Relaxed structures: amorphous SiO2/HfO2 with an oxide layer of 75% Ce and 25% Nd

Each slab has the added oxide between SiO2 below and HfO2 above. Learned potentials melted, quenched and relaxed it. DFT then relaxed only its middle, for up to 12 steps.

A slab (Ce6Hf24Nd2O111Si24), relaxed in r2SCAN:
167
Lattice="10.5 0 0 0 10.5 0 0 0 30" pbc="T T F"
O 4.412 6.795 5.492
O 7.144 5.593 5.593
O 6.762 8.245 5.631
O 9.366 8.758 5.64
O 7.743 0.365 5.826
O 1.712 7.989 5.822
O 1.966 5.513 6.028
Si 6.051 6.814 6.007
O 9.973 4.476 6.074
Si 2.872 6.86 6.212
Si 7.913 9.271 6.22
O 7.751 3.126 6.371
Si 8.308 4.665 6.397
O 5.55 1.588 6.501
Si 0.274 8.526 6.46
Si 7.18 1.645 6.701
Si 0.908 4.649 6.933
O 0.64 10.018 6.951
O 3.124 0.401 7.052
O 1.903 3.441 7.457
Si 4.538 0.977 7.619
O 5.881 6.712 7.619
O 10.245 7.582 7.659
O 8.402 5.485 7.794
O 3.268 7.054 7.79
Si 1.796 0.036 7.922
O 7.734 9.245 7.869
O 4.245 4.676 7.994
O 7.498 1.3 8.279
O 0.429 5.288 8.366
Si 4.544 6.226 8.377
Si 9.655 6.299 8.444
Si 3.195 3.532 8.468
O 5.365 10.351 8.47
O 4.045 2.17 8.577
O 1.057 1.199 8.816
Si 6.973 10.341 8.828
O 2.264 9.379 8.967
O 2.472 3.26 9.937
O 4.691 6.571 9.933
O 9.354 6.826 9.935
Si 1.605 1.876 10.24
O 7.088 9.948 10.37
Si 1.991 9.39 10.561
O 0.506 8.793 10.844
O 2.099 0.483 10.998
Si 9.879 7.687 11.212
O 3.037 8.316 11.235
O 0.598 2.57 11.338
Si 4.02 6.994 11.334
O 6.472 1.695 11.384
Si 6.23 0.115 11.586
O 4.653 10.316 11.683
O 3.188 5.706 11.839
O 8.685 8.373 12.036
O 7.247 4.125 12.2
O 0.031 6.603 12.264
Si 7.3 2.573 12.453
O 5.088 7.409 12.493
O 8.702 1.696 12.692
Si 0.626 3.242 12.797
O 9.844 4.182 13.095
O 6.637 10.018 13.066
O 1.858 4.112 13.378
Si 2.909 5.406 13.424
Si 9.781 5.765 13.43
Ce 4.308 9.234 13.494
O 2.3 9.688 13.645
O 8.278 6.253 13.748
Si 9.547 1.134 13.944
O 0.519 1.947 13.864
O 6.535 2.423 13.903
Ce 7.931 8.504 14.023
Nd 6.316 4.943 14.142
O 2.507 6.873 14.064
O 9.697 10.034 14.142
O 4.136 4.83 14.243
O 0.042 6.106 14.827
Ce 1.427 8.458 15.09
O 8.963 1.714 15.369
O 6.337 7.354 15.385
Hf 6.774 1.66 15.696
O 5 0.739 15.828
O 7.372 10.084 15.778
O 3.569 9.057 15.897
Nd 1.249 2.254 16.206
O 6.408 3.648 16.209
O 8.919 7.945 16.336
O 0.692 10.431 16.317
Hf 10.011 6.082 16.754
Si 4.044 10.332 16.789
Ce 9.203 10.267 16.898
O 0.661 4.306 17.027
O 0.995 7.455 17.008
O 2.86 0.849 17.215
Ce 6.825 7.541 17.375
O 8.117 5.662 17.499
O 7.524 1.692 17.688
O 4.965 9.823 18.135
O 10.331 1.721 18.277
Ce 6.541 4.027 18.288
O 5.472 5.955 18.422
O 7.662 9.403 18.526
O 5.201 2.239 18.748
O 2.636 6.005 18.663
O 2.511 9.264 18.725
O 2.236 2.574 18.787
O 10.478 5.979 18.823
O 10.413 9.386 18.817
Hf 1.513 0.531 18.945
Hf 6.477 0.558 18.975
Hf 1.463 4.406 18.995
Hf 1.389 7.652 19.081
O 8.227 3.927 19.816
O 8.063 7.348 19.962
Hf 9.436 2.2 20.081
Hf 4.193 5.982 20.12
O 8.157 0.657 20.241
Hf 3.867 2.531 20.218
Hf 9.108 5.733 20.244
Hf 9.001 9.127 20.2
Hf 4.001 9.29 20.211
O 2.967 0.654 20.353
O 2.909 4.301 20.471
O 0.158 4.025 20.558
O 5.399 4.191 20.554
O 2.831 7.609 20.552
O 5.337 7.726 20.588
O 5.458 0.41 20.678
O 0.306 0.773 20.656
O 0.038 7.636 20.683
O 4.245 2.371 22.288
O 9.499 2.37 22.264
O 4.244 5.87 22.287
O 9.498 5.868 22.264
O 4.244 9.37 22.288
O 9.498 9.369 22.264
O 1.527 2.363 22.473
O 6.772 2.372 22.471
O 1.526 5.865 22.47
O 6.771 5.87 22.472
O 1.527 9.365 22.473
O 6.77 9.371 22.474
Hf 0.413 4.114 22.749
Hf 0.412 7.615 22.749
Hf 0.413 0.614 22.752
Hf 5.657 0.621 22.769
Hf 5.657 4.12 22.77
Hf 5.657 7.619 22.769
Hf 2.992 2.364 23.871
Hf 8.249 2.369 23.852
Hf 2.991 5.864 23.869
Hf 8.249 5.868 23.851
Hf 2.993 9.364 23.871
Hf 8.248 9.369 23.851
O 4.288 0.618 24.243
O 9.54 0.619 24.219
O 4.288 4.118 24.245
O 9.543 4.116 24.22
O 4.288 7.616 24.244
O 9.542 7.62 24.218
O 1.844 0.614 24.292
O 7.101 0.622 24.286
O 1.845 4.114 24.287
O 7.103 4.121 24.288
O 1.845 7.614 24.287
O 7.103 7.619 24.286

A slab (Ce6Hf24Nd2O111Si24), relaxed in r2SCAN:
167
Lattice="10.5 0 0 0 10.5 0 0 0 29" pbc="T T F"
O 4.008 6.889 5.126
O 0.987 2.714 5.264
O 1.86 5.415 5.252
O 1.375 8.033 5.31
O 0.278 0.039 5.457
O 5.607 4.732 5.496
O 6.736 7.254 5.511
Si 2.464 6.873 5.723
O 9.162 8.438 5.664
O 5.872 1.86 5.847
Si 5.41 6.345 5.82
Si 0.933 4.253 5.886
O 9.908 4.815 5.991
Si 0.179 8.973 5.963
Si 1.073 1.298 6.116
O 6.916 9.828 6.11
O 2.594 0.757 6.337
Si 6.163 3.413 6.314
O 7.766 3.491 6.332
Si 7.649 8.38 6.302
Si 6.219 0.589 6.844
Si 8.824 4.387 7.132
O 2.664 7.051 7.343
O 1.383 4.031 7.415
O 5.21 6.527 7.419
O 4.829 0.07 7.54
O 0.527 1.597 7.646
O 0.377 8.959 7.561
Si 3.307 0.58 7.792
O 5.564 3.476 7.814
O 8.032 5.595 7.812
O 7.77 8.082 7.912
O 7.292 1.156 7.956
Si 3.836 6.4 8.27
O 3.392 2.081 8.414
Si 0.557 3.048 8.394
O 9.531 3.603 8.372
O 3.46 4.846 8.393
Si 4.21 3.451 8.678
Si 8.361 6.826 8.778
O 2.446 10.055 8.754
Si 0.963 9.431 9.018
O 9.893 6.659 9.245
Si 7.278 0.987 9.56
O 4.016 7.07 9.704
O 1.203 2.977 9.834
O 1.386 8.149 9.914
O 10.421 10.242 9.948
O 6.01 1.908 10.14
O 7.454 6.852 10.137
O 7.363 10.01 10.12
O 8.346 1.931 10.43
O 3.866 3.481 10.352
O 7.067 4.388 10.484
Si 0.445 6.987 10.483
Nd 5.662 8.46 10.537
Si 2.47 2.642 10.795
O 2.657 1.086 11.046
Si 7.064 2.863 10.973
O 1.409 5.812 10.996
Si 7.05 5.763 11.342
O 9.985 7.577 11.653
O 5.589 6.246 11.792
Ce 9.333 10.27 11.882
O 4.592 9.568 12.022
Ce 3.277 5.716 12.111
O 2.044 3.363 12.178
O 8.177 5.872 12.502
O 6.923 2.978 12.555
O 7.892 8.497 12.697
Ce 2.791 10.198 12.678
Si 8.953 7.268 12.907
O 2.733 7.601 12.994
O 0.547 9.77 13.039
O 9.291 1.645 13.054
O 7.03 0.526 13.418
Si 7.748 1.972 13.576
Si 2.361 3.004 13.777
O 3.148 1.586 13.925
O 3.369 4.29 13.944
O 9.738 7.384 14.28
O 0.998 3.056 14.616
O 4.433 6.584 14.613
Si 3.307 7.71 14.579
O 3.908 9.245 14.682
Ce 6.551 9.275 14.749
O 7.953 2.725 14.967
O 9.135 10.193 15.214
Hf 0.174 8.91 15.301
Ce 10.005 1.754 15.544
O 1.987 7.575 15.508
O 1.327 0.127 15.552
Nd 4.731 4.567 15.817
O 7.033 7.619 15.803
O 5.903 0.241 16.154
Ce 3.365 0.551 16.313
O 3.281 2.835 16.578
O 0.351 8.551 17.275
O 0.637 2.381 17.41
O 3.326 5.601 17.352
O 3.129 9.086 17.441
O 8.518 1.986 17.514
O 5.917 2.544 17.507
O 6.018 5.455 17.529
O 8.51 5.548 17.586
O 0.814 5.552 17.587
O 8.349 9.162 17.609
Hf 2.05 7.328 17.74
Hf 7.201 0.281 17.899
Hf 1.997 3.913 17.852
Hf 7.331 7.327 17.877
Hf 7.473 3.835 18.012
O 5.907 8.963 17.976
O 3.679 0.72 18.555
Hf 10.02 1.954 19.128
Hf 4.806 2.27 19.147
Hf 9.945 5.618 19.1
Hf 4.716 5.681 19.128
Hf 9.925 9.139 19.073
Hf 4.394 9.28 19.093
O 3.565 3.85 19.203
O 3.569 7.376 19.223
O 8.857 7.361 19.301
O 8.737 0.343 19.367
O 8.899 3.777 19.385
O 0.758 0.304 19.532
O 0.901 7.376 19.512
O 6.022 0.499 19.551
O 0.904 3.804 19.573
O 6.178 3.911 19.623
O 6.188 7.05 19.585
O 4.945 2.089 21.23
O 10.196 2.092 21.219
O 4.945 5.588 21.23
O 10.199 5.594 21.216
O 4.941 9.096 21.231
O 10.195 9.103 21.216
O 2.227 2.093 21.421
O 7.473 2.09 21.424
O 2.228 5.59 21.418
O 7.473 5.593 21.416
O 2.224 9.095 21.423
O 7.471 9.093 21.417
Hf 1.111 0.345 21.704
Hf 6.357 0.342 21.713
Hf 1.113 3.841 21.701
Hf 6.36 3.841 21.71
Hf 1.114 7.342 21.699
Hf 6.359 7.342 21.711
Hf 3.697 2.09 22.816
Hf 8.951 2.091 22.806
Hf 3.696 5.588 22.814
Hf 8.949 5.593 22.801
Hf 3.695 9.091 22.817
Hf 8.948 9.093 22.802
O 2.549 0.343 23.237
O 4.993 0.341 23.192
O 7.803 0.34 23.235
O 10.244 0.345 23.179
O 2.549 3.842 23.237
O 4.993 3.837 23.186
O 7.804 3.845 23.232
O 10.244 3.844 23.172
O 2.551 7.339 23.232
O 4.994 7.34 23.186
O 7.805 7.344 23.23
O 10.246 7.345 23.169

A slab (Ce6Hf24Nd2O111Si24), relaxed in r2SCAN:
167
Lattice="10.5 0 0 0 10.5 0 0 0 29" pbc="T T F"
O 7.545 0.778 5.016
O 10.329 0.141 5.132
O 1.851 8.677 5.244
O 4.796 1.503 5.36
O 2.276 0.732 5.51
O 6.737 3.185 5.528
O 2.401 5.958 5.462
Si 8.825 0.057 5.744
O 4.416 7.71 5.745
O 8.548 8.969 5.739
Si 6.364 1.635 5.773
Si 1.202 10.078 5.837
O 6.147 5.694 5.94
Si 2.773 7.508 5.897
O 2.776 3.269 6.02
Si 3.366 1.736 6.127
Si 2.027 4.667 6.429
O 0.393 4.509 6.476
Si 6.69 4.343 6.64
O 9.346 6.672 6.68
Si 5.548 6.995 6.701
Si 8.456 7.984 7.005
O 8.212 4.478 7.183
O 6.854 7.806 7.213
O 8.913 0.657 7.276
Si 9.656 5.201 7.291
O 6.475 1.238 7.355
O 0.888 9.844 7.428
O 2.497 7.604 7.497
O 3.584 1.217 7.642
O 5.593 3.934 7.782
O 2.55 5.073 7.918
O 4.798 6.534 8.062
Si 7.773 1.135 8.338
O 9.142 8.653 8.309
Si 3.217 6.475 8.408
Si 0.05 9.358 8.73
O 10.115 5.268 8.839
Si 4.208 0.677 9.054
O 8.263 2.495 9.059
O 4.894 9.733 9.055
Si 5.306 3.54 9.353
O 5.158 1.947 9.546
O 7.578 0.078 9.565
O 10.428 0.237 9.571
O 0.88 8.331 9.672
O 4.067 4.386 9.949
O 2.729 6.558 9.989
O 8.15 6.756 10.068
Nd 6.226 8.117 10.126
O 2.994 0.71 10.153
O 6.55 4.032 10.242
Si 9.349 5.723 10.234
Si 7.899 3.202 10.502
Si 1.364 7.255 10.755
O 8.946 4.323 10.987
Si 0.049 0.73 11.114
Si 3.819 5.482 11.135
O 0.139 6.28 11.114
Si 7.71 0.356 11.195
O 4.975 6.565 11.22
O 7.62 1.947 11.503
O 0.215 2.256 11.47
Si 2.818 0.508 11.74
O 9.208 10.446 11.741
O 6.642 9.818 11.769
O 1.254 10.433 11.895
O 2.01 7.749 12.111
O 2.783 4.976 12.203
O 3.68 9.726 12.264
O 3.041 1.797 12.649
Nd 1.415 3.347 13.177
Si 2.93 8.589 13.189
O 5.69 3.493 13.451
O 4.175 7.809 13.847
O 8.16 8.58 13.946
Ce 6.042 9.527 14.037
Ce 10.257 9.557 13.994
O 1.863 9.006 14.299
O 9.916 0.999 14.355
Si 5.867 4.533 14.632
O 6.758 0.93 14.672
O 6.475 6.033 14.702
O 4.324 -0.001 14.772
Ce 4.36 2.083 14.889
O 2.485 2.823 15.113
O 4.295 4.845 15.126
O 9.794 3.494 15.465
Ce 8.407 1.981 15.632
Ce 8.282 7.181 15.695
O 10.015 6.115 15.758
Ce 4.406 6.827 15.809
O 6.527 3.654 15.868
O 9.826 9.044 15.962
O 6.239 8.476 16.052
Hf 10.193 4.633 17.139
O 8.046 5.525 17.433
O 1.588 5.556 17.391
O 8.146 0.26 17.482
O 4.6 2.818 17.633
O 4.77 5.416 17.632
O 4.199 7.934 17.638
O 1.218 0.227 17.684
O 8.266 2.958 17.726
O 4.678 10.495 17.743
O 1.148 3.113 17.783
O 1.247 8.219 17.816
O 8.23 8.166 17.848
Hf 2.941 4.133 18.046
Hf 6.5 4.157 17.959
Hf 10.05 9.418 17.977
Hf 6.511 9.518 17.976
Hf 2.852 9.544 18.192
O 10.027 5.643 19.032
Hf 4.699 1.506 19.232
Hf 1.084 1.666 19.227
Hf 8.282 6.692 19.239
Hf 1.254 6.763 19.189
Hf 8.271 1.601 19.258
Hf 4.697 6.754 19.29
O 6.496 0.445 19.442
O 9.896 0.369 19.402
O 6.493 5.652 19.445
O 2.982 5.602 19.502
O 2.918 0.461 19.574
O 6.403 2.951 19.629
O 6.285 8.223 19.567
O 2.949 2.937 19.688
O 9.967 8.119 19.687
O 9.918 2.834 19.787
O 2.951 8.191 19.754
O 1.181 1.761 21.368
O 4.682 1.76 21.365
O 8.185 1.762 21.363
O 1.174 7.012 21.361
O 4.683 7.011 21.361
O 8.193 7.012 21.361
O 1.18 4.287 21.557
O 4.681 4.285 21.558
O 8.182 4.288 21.552
O 1.181 9.539 21.555
O 4.683 9.536 21.556
O 8.184 9.539 21.552
Hf 6.432 3.172 21.847
Hf 9.93 3.17 21.848
Hf 2.93 8.425 21.844
Hf 6.435 8.424 21.842
Hf 9.932 8.42 21.846
Hf 2.929 3.171 21.851
Hf 4.683 0.508 22.947
Hf 8.184 0.506 22.946
Hf 1.179 5.759 22.945
Hf 4.682 5.758 22.944
Hf 8.184 5.758 22.943
Hf 1.181 0.505 22.95
O 2.932 1.801 23.323
O 6.434 1.8 23.318
O 9.928 1.798 23.322
O 9.933 7.05 23.323
O 2.928 7.051 23.312
O 6.435 7.051 23.312
O 2.93 4.612 23.372
O 6.432 4.61 23.371
O 9.929 4.606 23.373
O 2.932 9.859 23.371
O 6.433 9.859 23.37
O 9.932 9.855 23.373

A slab (Ce6Hf24Nd2O111Si24), relaxed in r2SCAN:
167
Lattice="10.5 0 0 0 10.5 0 0 0 29" pbc="T T F"
O 3.939 5.173 5.029
O 6.318 6.711 5.006
O 8.316 8.392 5.185
O 9.181 1.003 5.326
O 1.421 1.264 5.26
O 1.202 4.577 5.325
O 3.978 0.631 5.461
O 8.992 4.563 5.523
O 10.44 6.802 5.532
O 5.67 9.144 5.493
O 0.269 9.429 5.461
O 6.534 1.057 5.685
Si 5.37 5.598 5.698
Si 0.126 0.5 5.844
Si 6.825 8.054 5.768
O 6.305 4.277 5.854
Si 2.709 4.539 5.917
Si 9.786 8.22 5.891
Si 10.389 5.257 6.005
Si 5.329 0.082 6.135
Si 2.78 1.459 6.129
O 3.137 3.019 6.214
Si 7.97 1.132 6.408
Si 7.769 4.099 6.513
O 8.038 2.604 7.043
O 4.993 6.322 7.099
O 2.613 5.385 7.301
O 7.034 8.044 7.396
O 0.086 0.824 7.456
O 9.595 8.329 7.507
O 8.042 10.459 7.52
O 2.591 0.856 7.63
O 10.423 5.112 7.64
O 5.168 0.045 7.758
O 7.86 4.992 7.862
Si 3.793 6.082 8.142
Si 8.206 8.943 8.085
O 3.177 7.592 8.335
Si 1.27 0.757 8.557
Si 9.235 4.966 8.732
O 1.307 9.673 8.958
Si 4.813 10.424 9.314
Si 2.376 8.54 9.356
O 4.171 5.374 9.494
O 9.283 3.647 9.626
O 9.628 6.227 9.731
O 8.029 8.839 9.669
O 1.127 1.7 9.805
O 3.657 9.487 9.861
O 1.543 7.543 10.297
O 5.595 0.669 10.397
Si 0.154 6.867 10.841
Si 4.506 5.433 11.077
Si 8.997 3.32 11.207
O 6.033 4.895 11.182
Si 8.216 8.441 11.243
Si 0.997 1.675 11.448
O 7.807 2.305 11.369
O 9.777 8.062 11.534
O 7.309 7.121 11.642
O 10.439 2.841 11.817
O 3.421 4.432 11.761
O 4.276 6.847 11.808
O 2.524 1.947 11.935
O 8.588 4.74 11.934
O 0.708 5.889 11.986
O 0.532 0.267 12.05
Si 7.213 5.536 12.109
O 7.828 9.626 12.209
Nd 6.47 1.099 12.606
Si 3.265 3.126 12.747
O 4.699 2.713 13.33
O 6.675 5.594 13.629
Ce 2.145 6.03 13.55
Ce 5.376 7.614 13.713
O 8.399 1.127 13.785
O 2.225 3.703 13.848
Ce 9.916 10.196 13.793
O 3.303 8.363 14.055
O 4.103 5.758 14.369
O 6.287 9.387 14.51
O 0.06 1.406 15.017
O 0.933 8.873 14.985
O 0.754 5.588 15.135
O 6.712 2.585 15.173
Ce 5.44 4.212 15.184
Si 2.517 8.762 15.441
O 8.793 7.614 15.471
Hf 8.498 1.84 15.663
Nd 1.25 3.203 15.866
O 5.891 7.126 15.869
O 8.624 10.329 16.132
Hf 7.218 8.694 16.191
O 9.326 3.552 16.273
O 3.676 3.717 16.314
O 2.433 7.34 16.29
O 3.275 9.862 16.339
Ce 0.007 7.084 16.501
Ce 4.317 6.958 17.609
O 8.097 1.683 17.838
O 5.627 4.933 17.771
O 0.391 8.995 17.822
O 5.722 8.988 17.772
O 2.779 1.748 17.869
O 0.271 4.928 17.881
O 0.109 1.724 17.979
O 5.296 1.669 18.024
O 8.264 8.63 17.991
Hf 9.307 10.374 18.217
Hf 4.009 10.472 18.205
Hf 4.04 3.402 18.313
Hf 9.403 3.36 18.284
O 3.058 5.413 18.469
O 3.208 8.44 18.687
Hf 1.488 1.686 19.505
Hf 6.675 1.654 19.472
O 7.813 3.606 19.456
Hf 1.403 5.091 19.542
Hf 6.842 8.595 19.519
Hf 1.433 8.817 19.531
Hf 6.606 5.257 19.568
O 7.821 6.762 19.567
O 2.631 0.049 19.721
O 7.882 10.446 19.692
O 2.596 3.372 19.786
O 0.644 6.956 19.897
O 5.308 6.963 19.868
O 0.077 3.433 20.003
O 5.329 3.413 20.003
O 0.08 10.441 19.959
O 5.349 10.436 19.952
O 1.263 1.682 21.641
O 6.514 1.683 21.643
O 1.264 5.192 21.639
O 6.514 5.188 21.642
O 1.265 8.689 21.64
O 6.514 8.689 21.642
O 3.986 1.692 21.836
O 9.236 1.693 21.836
O 3.987 5.192 21.837
O 9.235 5.192 21.835
O 3.986 8.691 21.835
O 9.238 8.69 21.836
Hf 5.101 3.442 22.129
Hf 10.35 3.443 22.125
Hf 5.102 6.943 22.126
Hf 10.352 6.942 22.123
Hf 5.102 10.441 22.125
Hf 10.352 10.442 22.124
Hf 2.516 1.689 23.225
Hf 7.766 1.689 23.227
Hf 2.515 5.191 23.225
Hf 7.767 5.191 23.227
Hf 2.516 8.69 23.225
Hf 7.768 8.69 23.226
O 1.223 3.443 23.595
O 6.473 3.441 23.6
O 1.222 6.943 23.597
O 6.473 6.945 23.599
O 1.223 10.441 23.597
O 3.663 10.441 23.649
O 6.474 10.442 23.598
O 8.915 10.44 23.649
O 3.664 3.441 23.653
O 8.914 3.442 23.652
O 3.664 6.941 23.65
O 8.915 6.939 23.651

A slab (Ce6Hf24Nd2O111Si24), relaxed in r2SCAN:
167
Lattice="10.5 0 0 0 10.5 0 0 0 30" pbc="T T F"
O 1.486 5.811 5.356
O 1.448 0.438 5.65
O 2.027 2.975 5.612
O 0.643 8.482 5.713
O 9.312 0.175 6.031
O 3.98 1.221 6.027
O 10.128 4.132 6.109
Si 1.259 4.335 6.069
O 6.756 0.891 6.193
Si 2.407 1.551 6.346
Si 1.515 7.2 6.265
O 5.111 9.277 6.274
Si 0.287 9.986 6.272
O 3.102 7.544 6.479
Si 5.26 0.381 6.598
Si 8.188 0.898 7.005
Si 4.492 8.036 7.157
O 8.543 2.497 7.332
O 7.865 5.227 7.286
Si 9.067 4.085 7.364
O 5.612 6.841 7.353
O 1.867 4.511 7.573
O 0.76 6.857 7.671
O 0.387 9.993 7.895
O 2.063 1.444 7.976
O 5.217 0.581 8.199
Si 6.961 6.324 8.151
O 8.077 10.421 8.35
Si 0.943 5.465 8.493
O 10.018 4.666 8.615
O 7.754 7.709 8.584
O 4.125 8.691 8.614
Si 0.948 0.635 8.896
Si 7.779 9.152 9.341
Si 4.861 9.972 9.307
O 10.211 1.622 9.414
O 6.646 5.547 9.503
O 6.287 9.442 9.888
O 1.424 5.48 10.03
O 8.041 3.293 10.094
O 1.77 0.363 10.233
Si 9.354 2.41 10.565
O 8.818 8.952 10.554
O 4.057 2.245 10.727
Si 7.211 4.608 10.68
O 4.105 10.254 10.703
Si 3.075 0.942 11.021
O 10.309 3.504 11.329
O 5.787 4.19 11.334
Si 0.886 4.775 11.411
O 8.825 1.346 11.678
Si 5.135 2.833 11.838
O 8.124 5.391 11.758
O 2.132 4 12.09
O 6.341 1.853 12.211
O 0.163 5.891 12.304
Ce 8.896 7.602 12.26
O 2.474 1.287 12.485
O 6.504 7.674 12.787
Si 7.697 1.243 12.868
Si 2.654 2.813 13.076
O 4.264 3.089 13.181
O 7.161 10.261 13.246
O 9.267 8.814 13.743
Si 6.273 8.992 13.704
Ce 9.155 4.387 13.815
O 7.078 4.608 14.123
O 4.739 9.366 14.083
O 8.333 1.998 14.166
O 3.668 5.91 14.336
O 2.02 2.906 14.517
Ce 5.784 6.098 14.575
O 9.221 6.343 14.708
O 0.825 5.08 14.881
Nd 2.877 8.069 15.049
O 6.885 8.391 15.121
O 0.533 7.971 15.448
Hf 2.682 4.446 15.629
Si 0.296 6.377 15.702
O 4.29 2.338 16.021
Ce 8.844 8.672 16.004
O 9.032 3.921 16.087
Nd 4.899 0.183 16.189
O 4.765 7.465 16.313
O 4.834 4.779 16.405
O 2.763 9.892 16.458
O 10.018 10.409 16.501
O 1.936 6.377 16.593
O 7.33 0.026 16.718
Ce 8.733 1.643 16.66
O 7.281 5.987 16.871
Si 5.113 3.284 17.001
Si 8.644 5.127 17.11
O 9.898 6.186 17.092
O 6.714 2.983 17.165
O 2.026 3.833 17.344
Hf 5.537 6.524 17.864
Ce 1.468 10.075 18.192
O 5.257 0.611 18.43
O 0.013 1.791 18.366
O 8.393 8.727 18.493
O 4.689 3.238 18.582
O 8.639 4.431 18.595
O 3.837 5.738 18.608
Hf 1.992 6.607 18.635
O 2.994 8.407 18.727
O 2.649 1.302 18.845
O 0.497 7.944 18.926
O 7.933 1.415 18.95
Hf 1.573 2.993 19.041
O 5.757 8.154 19.027
Hf 6.876 10.022 19.087
Hf 6.857 3.276 19.279
O 0.955 5.124 19.528
O 6.178 5.217 19.518
Hf 9.5 8.459 20.146
O 0.192 10.226 20.084
Hf 4.287 1.299 20.182
Hf 9.547 1.365 20.266
Hf 4.37 4.7 20.323
Hf 9.667 4.776 20.382
Hf 4.193 8.559 20.358
O 0.246 2.968 20.62
O 2.995 3.177 20.658
O 8.81 6.601 20.698
O 5.562 10.149 20.654
O 5.591 2.877 20.763
O 8.27 3.216 20.798
O 3.263 6.617 20.8
O 3.039 10.144 20.8
O 8.233 10.077 20.752
O 4.236 1.357 22.439
O 9.483 1.366 22.427
O 4.24 4.859 22.437
O 9.485 4.863 22.431
O 4.24 8.351 22.442
O 9.488 8.36 22.432
O 1.709 1.352 22.623
O 6.956 1.367 22.631
O 1.71 4.851 22.625
O 6.958 4.869 22.636
O 1.714 8.35 22.63
O 6.958 8.363 22.634
Hf 2.826 3.103 22.916
Hf 8.071 3.116 22.916
Hf 2.828 6.6 22.92
Hf 8.073 6.615 22.92
Hf 2.826 10.103 22.921
Hf 8.071 10.116 22.914
Hf 0.236 1.354 24.011
Hf 5.487 1.361 24.025
Hf 0.237 4.852 24.014
Hf 5.487 4.862 24.027
Hf 0.238 8.352 24.015
Hf 5.489 8.359 24.029
O 1.385 3.1 24.438
O 4.193 3.111 24.394
O 6.636 3.113 24.447
O 9.444 3.111 24.387
O 1.382 6.599 24.439
O 4.19 6.603 24.402
O 9.442 6.61 24.393
O 1.381 10.102 24.439
O 4.19 10.109 24.4
O 6.633 10.113 24.444
O 9.44 10.115 24.385
O 6.635 6.615 24.453
